Relaxed structures from a DFT study of the aqueous equilibrium [Ga(H2O)6]³⁺ + H2PO2⁻ ⇌ [Ga(H2PO2)(H2O)5]²⁺ + H2O; ligand, in any protonation state: hypophosphite

They can include metastable forms and fragments. Learned potentials proposed many of the starting structures.

A dissolved species (1 Ga, 12 H, 7 O and 1 P atoms, charge +2, singlet), relaxed in B3LYP-D4 in a continuum of water:
21
pbc="F F F"
Ga 0.082 0.352 0.169
O -1.049 -0.057 -1.311
P -1.583 -1.41 -1.84
O -1.602 -2.515 -0.811
H -2.863 -1.144 -2.348
H -0.801 -1.765 -2.951
O 0.595 2.072 -0.731
O 1.311 0.907 1.689
O -1.391 1.352 1.119
O 1.689 -0.573 -0.67
O -0.415 -1.304 1.161
H 0.587 2.06 -1.704
H 2.007 -1.372 -0.214
H -1.252 2.306 1.257
H -0.871 -1.949 0.529
H 0.898 1 2.566
H 0.316 -1.773 1.6
H 1.431 2.487 -0.456
H 2.11 0.365 1.812
H 2.472 -0.02 -0.839
H -1.672 0.983 1.975

A dissolved species (1 Ga, 12 H, 7 O and 1 P atoms, charge +2, singlet), relaxed in B3LYP-D4 in a continuum of water:
21
pbc="F F F"
Ga 0.352 0.018 -0.175
O -1.373 -0.42 -0.856
P -2.714 -0.735 -0.149
O -2.58 -1.069 1.317
H -3.297 -1.786 -0.874
H -3.557 0.371 -0.345
O 1.113 -1.758 -0.765
O 2.23 0.519 0.41
O -0.02 -0.754 1.626
O -0.242 1.863 0.439
O 0.841 0.762 -1.972
H 1.826 -1.731 -1.427
H 1.417 -2.349 -0.052
H 2.304 1.239 1.062
H 2.792 -0.208 0.732
H -1.015 -0.91 1.723
H 0.283 -0.227 2.386
H -0.238 2.019 1.4
H 0.205 2.625 0.03
H 0.108 1.119 -2.505
H 1.565 1.412 -2.006

A dissolved species (1 Ga, 12 H, 7 O and 1 P atoms, charge +2, singlet), relaxed in B3LYP-D4 in a continuum of water:
21
pbc="F F F"
Ga 0.326 0.196 0.064
O -0.822 -0.031 -1.44
P -2.133 -0.83 -1.634
O -2.378 -1.888 -0.585
H -3.186 0.1 -1.674
H -2.064 -1.377 -2.924
O 1.08 1.851 -0.783
O 1.606 0.544 1.599
O -1.007 1.388 1.02
O 1.791 -0.909 -0.794
O -0.347 -1.447 0.973
H 0.965 1.919 -1.747
H 1.97 -1.774 -0.384
H -0.663 2.209 1.415
H -0.512 -1.376 1.928
H 1.206 0.793 2.452
H -1.195 -1.762 0.522
H 2.008 2.071 -0.589
H 2.252 -0.159 1.79
H 2.654 -0.474 -0.913
H -1.551 0.957 1.704

A dissolved species with 12 outer waters (1 Ga, 36 H, 19 O and 1 P atoms, charge +2, singlet), relaxed in B3LYP-D4 in a continuum of water:
57
pbc="F F F"
Ga -0.275 0.547 -0.666
O -1.733 0 -1.835
P -2.755 -1.145 -1.782
O -3.281 -1.459 -0.392
H -3.797 -0.786 -2.648
H -2.171 -2.294 -2.341
O 0.461 1.566 -2.182
O 1.169 1.303 0.499
O -1.472 2.076 0.028
O 0.852 -1.006 -1.183
O -0.991 -0.57 0.852
H -0.114 2.195 -2.72
H 0.774 -1.803 -0.578
H -1.169 2.367 0.923
H -0.846 -0.342 1.81
H 0.823 1.801 1.283
H -1.907 -0.895 0.718
H 1.375 1.939 -2.098
H 1.905 0.71 0.831
H 1.831 -0.804 -1.295
H -2.411 1.739 0.178
O -2.048 -3.793 0.55
H -2.341 -3.978 1.455
H -2.569 -3.006 0.27
O -0.333 -0.156 3.393
H 0.386 -0.832 3.303
H -0.95 -0.504 4.054
O -0.254 2.426 2.455
H -0.026 3.16 3.045
H -0.304 1.61 3.004
O 3.42 -0.395 -1.346
H 3.389 0.552 -1.604
H 3.532 -0.376 -0.371
O 3.033 2.334 -1.995
H 3.437 2.708 -2.794
H 3.264 2.948 -1.279
O -3.921 1.168 0.455
H -3.861 0.2 0.296
H -4.178 1.261 1.386
O -1.073 3.167 -3.573
H -1.461 3.747 -2.869
H -0.573 3.762 -4.153
O 1.558 -1.996 2.688
H 1.918 -2.667 3.288
H 1.196 -2.49 1.903
O 0.615 -3.12 0.415
H -0.339 -3.382 0.474
H 1.1 -3.909 0.073
O 3.14 -0.217 1.416
H 3.735 0.245 2.026
H 2.671 -0.907 1.953
O -2.099 4.428 -1.394
H -1.566 5.171 -1.073
H -1.845 3.668 -0.827
O 1.978 -5.298 -0.569
H 2.37 -5.107 -1.437
H 2.731 -5.563 -0.017
